Relaxed structures: R-3c AlF3(10-14) on Fm-3m RbBr(100)

3 cells of AlF3(10-14) on 4 of RbBr(100), with [20-2-1] along [001]; the film is strained by −1.0% and −4.7% in the plane and +1.4% along its normal. The learned potential PET-MAD placed the film on the substrate, for up to three pairs of terminations. DFT then relaxed up to 6 Å on each side of the interface, with the rest of the substrate held and the rest of the film rigid, and the same atoms of each slab alone.

The interface (48 Al, 24 Br, 144 F and 24 Rb atoms), relaxed in r2SCAN+rVV10:
240
Lattice="4.8483 4.8483 0 -9.6966 9.6966 0 0 0 53.76" pbc="T T F"
Rb -2.424 2.425 6.89
Rb 2.424 2.425 6.89
Br -0.001 4.847 6.89
Br 4.847 4.847 6.89
Rb -7.272 7.273 6.89
Rb -2.424 7.273 6.89
Br -4.849 9.696 6.89
Br -0.001 9.696 6.89
Br 2.419 2.424 10.312
Rb -4.837 4.857 10.305
Rb 0.011 4.857 10.305
Br -2.429 7.272 10.312
Br 2.419 7.273 10.312
Rb -9.685 9.705 10.305
Rb -4.837 9.705 10.305
Br -2.429 12.121 10.312
Br 0 0 13.744
Rb -2.424 2.424 13.744
Rb 2.424 2.424 13.744
Br -4.848 4.848 13.744
Br 0 4.848 13.744
Rb -7.272 7.272 13.744
Rb -2.424 7.272 13.744
Br -4.848 9.697 13.744
Rb 0 0 17.172
Br -2.424 2.424 17.172
Br 2.424 2.424 17.172
Rb -4.848 4.848 17.172
Rb 0 4.848 17.172
Br -7.272 7.272 17.172
Br -2.424 7.272 17.172
Rb -4.848 9.697 17.172
Rb -2.385 2.541 20.507
Rb -7.109 12.135 20.523
Br 0.018 0.136 20.627
Br 0.161 4.831 20.619
Rb -2.554 7.245 20.616
Br -0.029 9.539 20.589
Br -4.981 9.632 20.586
Rb -2.427 11.959 20.595
Br -2.668 6.801 23.835
Br -2.852 11.794 23.8
Rb 0.157 5.204 23.981
Rb -9.261 9.782 23.986
Rb -5.038 9.237 24.741
Rb -0.377 9.438 24.73
Br -1.008 2.651 25.703
Br 2.735 3.757 25.71
F 0.211 6.486 26.256
F -2.718 9.056 26.345
F -7.964 9.812 26.255
F -5.42 6.885 26.351
F -3.422 4.198 26.971
F -5.414 11.026 26.976
Al -2.08 3.504 27.766
F -1.1 5.052 27.778
Al -6.101 12.372 27.767
F -4.552 13.348 27.779
Al 0.362 6.064 27.876
Al -8.386 9.962 27.878
Al -5.168 6.745 27.99
F 2.013 6.698 27.957
F -4.412 8.389 28.024
Al -2.855 9.284 27.987
F -1.209 10.035 28.021
F -7.749 11.612 27.961
F -0.702 2.853 28.802
F 2.946 4.058 28.799
F -3.801 6.107 28.842
F -0.332 7.37 28.809
F -7.081 9.269 28.811
F -3.493 10.648 28.842
F 0.368 0.691 29.347
F 0.79 5.115 29.337
F -2.792 3.933 29.443
F -6.079 7.168 29.438
F -2.435 8.371 29.436
F -5.675 11.656 29.442
Al -0.291 2.055 30.342
Al 2.151 4.464 30.344
F 1.314 2.871 30.381
Al -3.447 5.257 30.403
F -1.861 6.115 30.412
F 2.959 6.075 30.38
Al -1.062 7.731 30.411
Al -6.724 8.538 30.414
F -0.24 9.336 30.396
F -5.118 9.361 30.395
Al -4.348 11.002 30.401
F -3.497 12.595 30.413
F -0.936 3.396 31.361
F 3.491 3.812 31.36
F -4.142 6.628 31.359
F 0.284 7.069 31.36
F -7.383 9.889 31.358
F -2.977 10.297 31.354
F 0.15 1.227 31.898
F 1.32 4.9 31.901
F -6.325 7.709 31.945
F -1.894 8.121 31.943
F -3.1 4.478 31.965
F -5.136 11.345 31.961
Al -1.746 3.813 32.909
F -0.927 5.419 32.906
Al 0.678 6.236 32.911
Al -4.978 7.045 32.909
F 2.281 7.06 32.905
F -4.159 8.651 32.906
Al -2.554 9.469 32.911
Al -8.21 10.277 32.909
F -0.951 10.292 32.905
F -7.391 11.883 32.906
Al -5.787 12.701 32.911
F -4.183 13.524 32.905
F -0.423 3.132 33.9
F 3.235 4.327 33.899
F -3.655 6.364 33.9
F 0.002 7.56 33.899
F -6.888 9.596 33.9
F -3.23 10.792 33.899
F 1.064 5.391 34.449
F -2.168 8.623 34.449
F -5.401 11.855 34.449
F 0.645 0.972 34.451
F -2.587 4.204 34.451
F -5.819 7.436 34.451
Al -0.03 2.296 35.44
F 1.573 3.119 35.434
Al 2.394 4.721 35.439
Al -3.263 5.528 35.44
F 3.213 6.327 35.435
F -1.659 6.351 35.434
Al -0.838 7.953 35.439
Al -6.495 8.76 35.44
F -4.892 9.584 35.434
F -0.019 9.559 35.435
Al -4.07 11.185 35.439
F -3.251 12.791 35.435
F -0.706 3.619 36.428
F 3.717 4.039 36.43
F -3.938 6.851 36.428
F 0.485 7.272 36.43
F -7.17 10.084 36.428
F -2.747 10.504 36.43
F 0.356 1.451 36.979
F -2.877 4.683 36.979
F 1.553 5.112 36.981
F -6.109 7.915 36.979
F -1.679 8.345 36.981
F -4.912 11.577 36.981
F -2.368 2.411 37.964
Al -1.546 4.013 37.968
F -5.6 5.643 37.964
F -0.727 5.619 37.965
Al 0.878 6.436 37.97
Al -4.778 7.245 37.968
F -8.832 8.875 37.964
F -3.959 8.851 37.965
Al -2.355 9.668 37.97
Al -8.011 10.477 37.968
F -7.191 12.083 37.965
Al -5.587 12.9 37.97
F -0.223 3.331 38.959
F 3.434 4.527 38.958
F -3.456 6.563 38.959
F 0.202 7.759 38.958
F -6.688 9.796 38.959
F -3.03 10.992 38.958
F 0.845 1.172 39.51
F -2.387 4.404 39.51
F 1.264 5.591 39.508
F -5.62 7.636 39.51
F -1.969 8.823 39.508
F -5.201 12.055 39.508
F -1.435 1.678 40.494
Al 0.169 2.496 40.499
F 1.773 3.319 40.493
F -4.667 4.91 40.494
Al 2.594 4.921 40.498
Al -3.063 5.728 40.499
F -1.46 6.551 40.493
F -7.9 8.143 40.494
Al -0.638 8.153 40.498
Al -6.295 8.96 40.499
F -4.692 9.783 40.493
Al -3.871 11.385 40.498
F -0.505 3.859 41.467
F 3.954 4.243 41.467
F -3.738 7.091 41.467
F 0.722 7.476 41.467
F -6.97 10.324 41.467
F -2.51 10.708 41.467
F 0.559 1.693 42.064
F -2.673 4.925 42.064
F 1.79 5.31 42.063
F -5.905 8.157 42.064
F -1.442 8.542 42.063
F -4.674 11.774 42.063
F -2.104 2.654 43.025
Al -1.321 4.279 43.031
F -5.337 5.886 43.025
F -0.482 5.878 43.023
Al 1.144 6.662 43.032
Al -4.553 7.511 43.031
F -8.569 9.118 43.025
F -3.714 9.111 43.023
Al -2.088 9.895 43.032
Al -7.785 10.743 43.031
F -6.946 12.343 43.023
Al -5.32 13.127 43.032
F 0.058 3.649 43.951
F 3.739 4.809 43.952
F -3.175 6.881 43.951
F 0.507 8.041 43.952
F -6.407 10.113 43.951
F -2.725 11.273 43.952
F 1.129 1.457 44.63
F -2.103 4.69 44.63
F 1.551 5.883 44.634
F -5.335 7.922 44.63
F -1.681 9.115 44.634
F -4.914 12.348 44.634
F -1.152 1.964 45.474
Al 0.412 2.864 45.504
F 2.062 3.602 45.478
F -4.384 5.196 45.474
Al 2.957 5.163 45.505
Al -2.82 6.096 45.504
F -1.17 6.834 45.478
F -7.616 8.429 45.474
Al -0.275 8.395 45.505
Al -6.052 9.328 45.504
F -4.402 10.066 45.478
Al -3.507 11.627 45.505
F 3.832 4.743 46.842
F 0.6 7.975 46.842
F -2.633 11.207 46.842
F -0.002 3.72 46.852
F -3.235 6.953 46.852
F -6.467 10.185 46.852

The strained slab of R-3c AlF3(10-14) alone (48 Al and 144 F atoms), relaxed in r2SCAN+rVV10:
192
Lattice="4.8483 4.8483 0 -9.6966 9.6966 0 0 0 33.6" pbc="T T F"
F 0.216 0.869 6.791
F -2.997 4.094 6.774
F 0.977 4.963 6.789
F -6.253 7.328 6.78
F -2.261 8.204 6.776
F -5.503 11.444 6.776
F 2.057 6.827 8.048
F -1.181 10.057 8.05
Al -2.061 3.63 8.054
F -1.148 5.187 8.053
Al 0.504 5.911 8.056
Al -5.306 6.861 8.053
F -4.384 8.411 8.053
Al -2.733 9.139 8.055
Al -8.532 10.095 8.059
F -7.614 11.647 8.052
Al -5.966 12.38 8.056
F -4.411 13.293 8.053
F -0.655 2.897 8.916
F 3.007 4.091 8.92
F -3.897 6.137 8.919
F -0.229 7.32 8.916
F -7.121 9.365 8.917
F -3.451 10.551 8.921
F 0.399 0.744 9.61
F -2.828 3.983 9.604
F 0.851 5.144 9.606
F -6.07 7.207 9.605
F -2.387 8.372 9.605
F -5.614 11.614 9.606
Al -0.241 2.123 10.519
F 1.388 2.904 10.524
Al 2.228 4.501 10.521
Al -3.478 5.357 10.518
F -1.85 6.135 10.524
F 3.013 6.128 10.525
Al -1.008 7.732 10.518
Al -6.71 8.586 10.518
F -5.083 9.37 10.517
F -0.223 9.358 10.518
Al -4.238 10.965 10.52
F -3.457 12.592 10.526
F -0.891 3.467 11.486
F 3.576 3.853 11.483
F -4.12 6.707 11.483
F 0.336 7.08 11.482
F -7.364 9.932 11.48
F -2.89 10.316 11.481
F 0.176 1.304 12.082
F -3.056 4.537 12.08
F 1.411 4.921 12.086
F -6.292 7.769 12.084
F -1.834 8.151 12.079
F -5.055 11.386 12.085
Al -1.697 3.857 13.046
F -0.877 5.463 13.042
Al 0.727 6.281 13.047
Al -4.929 7.09 13.046
F 2.33 7.104 13.041
F -4.11 8.695 13.042
Al -2.505 9.513 13.047
Al -8.161 10.322 13.046
F -0.902 10.336 13.041
F -7.342 11.927 13.042
Al -5.737 12.745 13.047
F -4.134 13.568 13.041
F -0.374 3.176 14.036
F 3.284 4.372 14.035
F -3.606 6.408 14.036
F 0.052 7.604 14.035
F -6.838 9.64 14.036
F -3.18 10.836 14.035
F 0.694 1.016 14.587
F -2.538 4.249 14.587
F 1.113 5.435 14.585
F -5.77 7.481 14.587
F -2.119 8.668 14.585
F -5.351 11.9 14.585
Al 0.019 2.34 15.576
F 1.622 3.164 15.57
Al 2.443 4.765 15.575
Al -3.213 5.572 15.576
F -1.61 6.396 15.57
F 3.263 6.371 15.571
Al -0.789 7.998 15.575
Al -6.445 8.805 15.576
F -4.842 9.628 15.57
F 0.03 9.603 15.571
Al -4.021 11.23 15.575
F -3.202 12.835 15.571
F -0.656 3.663 16.564
F 3.766 4.084 16.566
F -3.889 6.896 16.564
F 0.534 7.316 16.566
F -7.121 10.128 16.564
F -2.698 10.548 16.566
F 0.405 1.495 17.115
F -2.827 4.727 17.115
F 1.602 5.157 17.117
F -6.059 7.959 17.115
F -1.63 8.389 17.117
F -4.862 11.621 17.117
F -2.318 2.455 18.1
Al -1.497 4.057 18.105
F -5.55 5.688 18.1
F -0.678 5.663 18.101
Al 0.927 6.48 18.106
Al -4.729 7.289 18.105
F -8.783 8.92 18.1
F -3.91 8.895 18.101
Al -2.305 9.713 18.106
Al -7.961 10.522 18.105
F -7.142 12.127 18.101
Al -5.537 12.945 18.106
F -0.174 3.376 19.096
F 3.484 4.571 19.094
F -3.406 6.608 19.096
F 0.252 7.804 19.094
F -6.638 9.84 19.096
F -2.981 11.036 19.094
F 0.894 1.216 19.646
F -2.338 4.448 19.646
F 1.313 5.635 19.644
F -5.57 7.681 19.646
F -1.919 8.867 19.644
F -5.152 12.1 19.644
F -1.386 1.722 20.63
Al 0.219 2.54 20.635
F 1.822 3.363 20.63
F -4.618 4.955 20.63
Al 2.643 4.965 20.634
Al -3.013 5.772 20.635
F -1.41 6.596 20.63
F -7.85 8.187 20.63
Al -0.589 8.197 20.634
Al -6.245 9.004 20.635
F -4.643 9.828 20.63
Al -3.821 11.43 20.634
F -0.456 3.904 21.603
F 4.003 4.288 21.603
F -3.688 7.136 21.603
F 0.771 7.52 21.603
F -6.92 10.368 21.603
F -2.461 10.752 21.603
F 0.609 1.737 22.2
F -2.623 4.969 22.2
F 1.84 5.354 22.199
F -5.856 8.201 22.2
F -1.392 8.586 22.199
F -4.625 11.818 22.199
F -2.055 2.698 23.161
Al -1.271 4.323 23.167
F -5.287 5.93 23.161
F -0.433 5.923 23.16
Al 1.194 6.707 23.168
Al -4.503 7.556 23.167
F -8.519 9.162 23.161
F -3.665 9.155 23.16
Al -2.038 9.939 23.168
Al -7.736 10.788 23.167
F -6.897 12.387 23.16
Al -5.271 13.171 23.168
F 0.107 3.693 24.087
F 3.789 4.853 24.088
F -3.125 6.925 24.087
F 0.556 8.085 24.088
F -6.357 10.157 24.087
F -2.676 11.318 24.088
F 1.179 1.502 24.766
F -2.053 4.734 24.766
F 1.6 5.927 24.77
F -5.286 7.966 24.766
F -1.632 9.16 24.77
F -4.864 12.392 24.77
F -1.102 2.009 25.61
Al 0.462 2.908 25.64
F 2.111 3.646 25.615
F -4.335 5.241 25.61
Al 3.007 5.207 25.641
Al -2.77 6.14 25.64
F -1.121 6.878 25.615
Al -0.225 8.44 25.641
F -7.567 8.473 25.61
Al -6.003 9.373 25.64
F -4.353 10.111 25.615
Al -3.458 11.672 25.641
F 0.047 3.765 26.988
F 3.881 4.787 26.978
F -3.185 6.997 26.988
F 0.649 8.019 26.978
F -6.417 10.229 26.988
F -2.583 11.251 26.978

The interface (48 Al, 24 Br, 144 F and 24 Rb atoms), relaxed in r2SCAN+rVV10:
240
Lattice="4.8483 4.8483 0 -9.6966 9.6966 0 0 0 53.76" pbc="T T F"
Rb -2.424 2.425 6.755
Rb 2.424 2.425 6.755
Br -0.001 4.847 6.754
Br 4.847 4.847 6.754
Rb -7.272 7.273 6.755
Rb -2.424 7.273 6.755
Br -4.849 9.696 6.754
Br -0.001 9.696 6.754
Br 2.419 2.424 10.177
Rb -4.837 4.857 10.169
Rb 0.011 4.857 10.169
Br -2.429 7.272 10.177
Br 2.419 7.273 10.177
Rb -9.685 9.705 10.169
Rb -4.837 9.705 10.169
Br -2.429 12.121 10.177
Br 0 0 13.609
Rb -2.424 2.424 13.609
Rb 2.424 2.424 13.609
Br -4.848 4.848 13.609
Br 0 4.848 13.609
Rb -7.272 7.272 13.609
Rb -2.424 7.272 13.609
Br -4.848 9.697 13.609
Rb 0 0 17.037
Br -2.424 2.424 17.037
Br 2.424 2.424 17.037
Rb -4.848 4.848 17.037
Rb 0 4.848 17.037
Br -7.272 7.272 17.037
Br -2.424 7.272 17.037
Rb -4.848 9.697 17.037
Rb -2.393 7.248 20.332
Rb 2.344 2.391 20.42
Br -4.7 9.712 20.416
Br -4.847 4.857 20.47
Rb 2.44 7.18 20.542
Rb -7.222 7.387 20.472
Br -4.893 14.455 20.488
Br -0.086 4.852 20.579
Rb -4.823 10.05 23.749
Br -7.463 11.84 23.663
Rb -0.092 9.633 23.84
Br 2.134 7.26 23.87
Br -6.899 7.407 23.855
Rb 0.057 4.496 24.326
Rb -4.963 14.254 24.345
F 2.268 4.357 26.119
Br -2.644 8.866 26.097
F -4.614 11.437 26.124
F -0.374 1.922 26.165
F -4.018 5.489 26.258
F -0.674 6.262 26.569
F -7.934 9.008 26.803
F -5.599 9.592 27.455
Al -4.138 10.682 27.547
F 0.452 8.31 27.612
F -2.528 11.5 27.648
Al -1.163 7.434 27.685
Al -0.095 1.762 27.788
F 0.704 3.381 27.822
Al 2.239 4.324 27.775
Al -3.554 5.038 27.797
Al -6.77 8.307 27.776
F 3.896 5.031 27.861
F -2.723 6.595 28.02
F -2.157 4.266 28.579
F 1.56 5.654 28.666
F -5.364 7.53 28.655
F -8.448 10.818 28.699
F -4.886 11.938 28.663
F -1.624 8.765 28.813
F -3.787 9.827 29.132
F -1.041 2.22 29.219
F 2.682 3.359 29.201
F -0.608 6.622 29.244
F -4.381 5.368 29.321
F -7.443 8.652 29.371
Al -1.708 3.565 30.212
F -0.101 4.374 30.199
Al 0.703 6 30.23
F 1.54 7.6 30.245
Al -2.537 9.201 30.248
Al -5.681 12.412 30.204
F -4.889 14.036 30.216
Al -4.983 6.78 30.251
F -3.385 7.604 30.277
Al -8.138 10.013 30.283
F -6.526 10.821 30.268
F -1.751 10.833 30.276
F 0.87 1.67 31.214
F -2.377 4.908 31.189
F 2.043 5.307 31.204
F -5.617 8.144 31.215
F -4.363 11.772 31.207
F -1.196 8.565 31.257
F -1.287 2.739 31.762
F 3.155 3.166 31.751
F -4.551 5.961 31.801
F -0.117 6.374 31.782
F -7.792 9.208 31.833
F -3.361 9.613 31.784
Al 0.042 2.069 32.766
F 0.861 3.675 32.762
Al 2.466 4.493 32.767
Al -3.19 5.301 32.766
F 4.069 5.316 32.761
F -2.371 6.907 32.762
Al -0.766 7.725 32.767
Al -6.422 8.534 32.766
F 0.837 8.548 32.761
F -5.603 10.139 32.762
Al -3.999 10.957 32.767
F -2.395 11.78 32.761
F 1.365 1.388 33.757
F -1.867 4.62 33.757
F 1.79 5.816 33.755
F -5.099 7.852 33.757
F -1.442 9.048 33.755
F -4.674 12.28 33.755
F -0.799 2.461 34.307
F 2.852 3.647 34.305
F -4.031 5.693 34.307
F -0.38 6.88 34.305
F -7.264 8.925 34.307
F -3.613 10.112 34.305
Al -1.475 3.784 35.296
F 0.129 4.608 35.291
Al 0.95 6.209 35.295
Al -4.707 7.017 35.296
F -3.104 7.84 35.291
F 1.769 7.815 35.291
Al -2.282 9.442 35.295
Al -7.939 10.249 35.296
F -1.463 11.047 35.291
F -6.336 11.072 35.291
Al -5.514 12.674 35.295
F -4.695 14.279 35.291
F 1.082 1.875 36.285
F -2.15 5.108 36.285
F 2.273 5.528 36.286
F -5.382 8.34 36.285
F -0.959 8.76 36.286
F -4.192 11.992 36.286
F -1.089 2.939 36.835
F 3.341 3.368 36.837
F -4.321 6.171 36.835
F 0.109 6.601 36.837
F -7.553 9.403 36.835
F -3.123 9.833 36.837
F -0.58 0.667 37.82
Al 0.242 2.269 37.825
F -3.812 3.899 37.82
F 1.061 3.875 37.821
Al 2.666 4.692 37.826
Al -2.991 5.501 37.825
F -7.044 7.132 37.82
F -2.171 7.107 37.821
Al -0.567 7.925 37.826
Al -6.223 8.733 37.825
F -5.403 10.339 37.821
Al -3.799 11.157 37.826
F 1.565 1.587 38.816
F -1.668 4.82 38.816
F 1.99 6.016 38.814
F -4.9 8.052 38.816
F -1.242 9.248 38.814
F -4.474 12.48 38.814
F -0.599 2.66 39.367
F 3.051 3.847 39.364
F -3.832 5.893 39.367
F -0.181 7.079 39.364
F -7.064 9.125 39.367
F -3.413 10.311 39.364
F 0.328 4.807 40.35
F -2.904 8.04 40.35
F -6.136 11.272 40.35
F -2.879 3.167 40.351
Al -1.275 3.984 40.355
F -6.112 6.399 40.351
Al 1.15 6.409 40.354
Al -4.507 7.216 40.355
F -9.344 9.631 40.351
Al -2.083 9.641 40.354
Al -7.739 10.448 40.355
Al -5.315 12.873 40.354
F 1.272 2.118 41.301
F -1.96 5.35 41.301
F 2.506 5.744 41.341
F -5.192 8.582 41.301
F -0.726 8.976 41.341
F -3.958 12.208 41.341
F -0.882 3.175 41.912
F -4.114 6.407 41.912
F 0.353 6.811 41.923
F -7.346 9.639 41.912
F -2.88 10.043 41.923
F -6.112 13.275 41.923
F -0.319 0.901 42.89
Al 0.474 2.527 42.869
F -3.552 4.133 42.89
F 1.31 4.13 42.868
Al 2.925 4.921 42.901
Al -2.758 5.76 42.869
F -6.784 7.366 42.89
F -1.922 7.362 42.868
Al -0.307 8.153 42.901
Al -5.99 8.992 42.869
F -5.154 10.594 42.868
Al -3.539 11.385 42.901
F 1.872 1.875 43.746
F -1.36 5.107 43.746
F -4.593 8.339 43.746
F 2.312 6.268 43.89
F -0.921 9.5 43.89
F -4.153 12.732 43.89
F -0.293 2.915 44.46
F 3.329 4.129 44.5
F -3.526 6.147 44.46
F 0.097 7.361 44.5
F -6.758 9.379 44.46
F -3.135 10.593 44.5
Al -0.996 4.352 45.309
F 0.675 5.027 45.28
Al -4.228 7.584 45.309
F -2.558 8.259 45.28
Al -7.46 10.816 45.309
F -5.79 11.491 45.28
F -2.511 3.386 45.354
F -5.743 6.618 45.354
Al 1.451 6.65 45.415
F -8.975 9.85 45.354
Al -1.781 9.882 45.415
Al -5.014 13.114 45.415
F 1.778 2.11 46.552
F -1.454 5.342 46.552
F -4.686 8.574 46.552
F 1.784 6.466 47.016
F -1.448 9.698 47.016
F -4.68 12.931 47.016

The strained slab of R-3c AlF3(10-14) alone (48 Al and 144 F atoms), relaxed in r2SCAN+rVV10:
192
Lattice="4.8483 4.8483 0 -9.6966 9.6966 0 0 0 34.56" pbc="T T F"
F -1.274 2.372 7.109
F 2.681 3.273 7.092
F -4.525 5.61 7.119
F -0.555 6.502 7.088
F -7.721 8.819 7.088
F -3.762 9.694 7.124
Al -0.337 1.908 8.389
F 0.577 3.461 8.387
Al 2.226 4.194 8.386
Al -3.576 5.139 8.388
F 3.782 5.106 8.384
F -2.659 6.69 8.382
Al -1.011 7.427 8.379
F 0.548 8.335 8.378
Al -6.796 8.368 8.38
F -5.885 9.926 8.381
Al -4.231 10.646 8.391
F -2.683 11.568 8.383
F 1.078 1.184 9.246
F -2.16 4.413 9.245
F 1.502 5.605 9.245
F -5.389 7.643 9.246
F -1.737 8.835 9.242
F -4.955 12.062 9.247
F -1.105 2.258 9.936
F 2.579 3.421 9.933
F -4.339 5.486 9.94
F -0.656 6.653 9.925
F -7.574 8.722 9.924
F -3.893 9.879 9.943
Al -1.748 3.635 10.846
Al 0.719 6.015 10.842
Al -4.983 6.865 10.85
Al -2.51 9.24 10.848
Al -8.208 10.099 10.845
F -6.582 10.883 10.849
Al -5.739 12.477 10.847
F -0.121 4.419 10.852
F -3.356 7.646 10.859
F 1.503 7.641 10.854
F -1.73 10.868 10.859
F -4.952 14.102 10.852
F 0.839 1.75 11.805
F -2.395 4.985 11.806
F 2.065 5.36 11.802
F -5.626 8.216 11.808
F -1.161 8.592 11.804
F -4.388 11.828 11.803
F -1.326 2.823 12.412
F 3.135 3.202 12.408
F -4.563 6.053 12.416
F -0.099 6.437 12.403
F -7.791 9.284 12.411
F -3.328 9.663 12.41
Al 0.034 2.138 13.367
F 0.853 3.744 13.364
Al 2.458 4.562 13.369
Al -3.198 5.371 13.367
F 4.061 5.385 13.363
F -2.379 6.976 13.364
Al -0.774 7.794 13.369
Al -6.43 8.603 13.367
F 0.829 8.617 13.363
F -5.611 10.208 13.364
Al -4.006 11.026 13.369
F -2.403 11.849 13.363
F 1.357 1.457 14.358
F -1.875 4.689 14.358
F 1.782 5.885 14.357
F -5.107 7.921 14.358
F -1.45 9.117 14.357
F -4.682 12.349 14.357
F -0.807 2.53 14.909
F 2.844 3.716 14.907
F -4.039 5.762 14.909
F -0.388 6.949 14.907
F -7.271 8.994 14.909
F -3.62 10.181 14.907
Al -1.482 3.853 15.898
F 0.121 4.677 15.892
Al 0.942 6.279 15.897
Al -4.715 7.086 15.898
F -3.112 7.909 15.892
F 1.761 7.884 15.893
Al -2.29 9.511 15.897
Al -7.947 10.318 15.898
F -6.344 11.141 15.892
F -1.471 11.116 15.893
Al -5.522 12.743 15.897
F -4.703 14.348 15.893
F 1.074 1.944 16.886
F -2.158 5.177 16.886
F 2.265 5.597 16.888
F -5.39 8.409 16.886
F -0.967 8.829 16.888
F -4.199 12.061 16.888
F -1.097 3.008 17.437
F 3.333 3.438 17.439
F -4.329 6.24 17.437
F 0.101 6.67 17.439
F -7.561 9.473 17.437
F -3.131 9.902 17.439
F -0.588 0.736 18.422
Al 0.234 2.338 18.427
F 1.053 3.944 18.423
F -3.82 3.969 18.422
Al 2.658 4.761 18.428
Al -2.998 5.57 18.427
F -7.052 7.201 18.422
F -2.179 7.176 18.423
Al -0.574 7.994 18.428
Al -6.231 8.803 18.427
F -5.411 10.408 18.423
Al -3.807 11.226 18.428
F 1.557 1.657 19.417
F -1.675 4.889 19.417
F 1.982 6.085 19.416
F -4.908 8.121 19.417
F -1.25 9.317 19.416
F -4.482 12.549 19.416
F -0.607 2.729 19.968
F 3.044 3.916 19.966
F -3.84 5.962 19.968
F -0.189 7.148 19.966
F -7.072 9.194 19.968
F -3.421 10.381 19.966
F -2.887 3.236 20.952
Al -1.283 4.053 20.957
F 0.32 4.876 20.951
F -6.12 6.468 20.952
Al 1.142 6.478 20.956
Al -4.515 7.285 20.957
F -2.912 8.109 20.951
F -9.352 9.7 20.952
Al -2.091 9.71 20.956
Al -7.747 10.518 20.957
F -6.144 11.341 20.951
Al -5.323 12.943 20.956
F 1.264 2.187 21.903
F -1.968 5.419 21.903
F 2.498 5.813 21.943
F -5.2 8.652 21.903
F -0.734 9.045 21.943
F -3.966 12.277 21.943
F -0.89 3.244 22.514
F 3.577 3.648 22.525
F -4.122 6.476 22.514
F 0.345 6.88 22.525
F -7.354 9.708 22.514
F -2.888 10.112 22.525
F -0.327 0.97 23.492
Al 0.467 2.597 23.471
F -3.56 4.202 23.492
F 1.302 4.199 23.47
Al 2.917 4.99 23.502
Al -2.766 5.829 23.471
F -6.792 7.435 23.492
F -1.93 7.431 23.47
Al -0.315 8.222 23.502
Al -5.998 9.061 23.471
F -5.162 10.663 23.47
Al -3.547 11.454 23.502
F 1.864 1.944 24.348
F -1.368 5.176 24.348
F -4.601 8.408 24.348
F 2.304 6.337 24.492
F -0.929 9.569 24.492
F -4.161 12.801 24.492
F -0.301 2.984 25.062
F 3.322 4.198 25.102
F -3.534 6.216 25.062
F 0.089 7.43 25.102
F -6.766 9.448 25.062
F -3.143 10.662 25.102
Al -1.004 4.421 25.911
F 0.667 5.096 25.882
Al -4.236 7.653 25.911
F -2.565 8.328 25.882
Al -7.468 10.885 25.911
F -5.798 11.56 25.882
F -2.519 3.455 25.956
F -5.751 6.687 25.956
Al 1.443 6.719 26.017
F -8.983 9.919 25.956
Al -1.789 9.951 26.017
Al -5.022 13.183 26.017
F 1.77 2.179 27.154
F -1.462 5.411 27.154
F -4.694 8.643 27.154
F 1.776 6.535 27.617
F -1.456 9.767 27.617
F -4.688 13 27.617
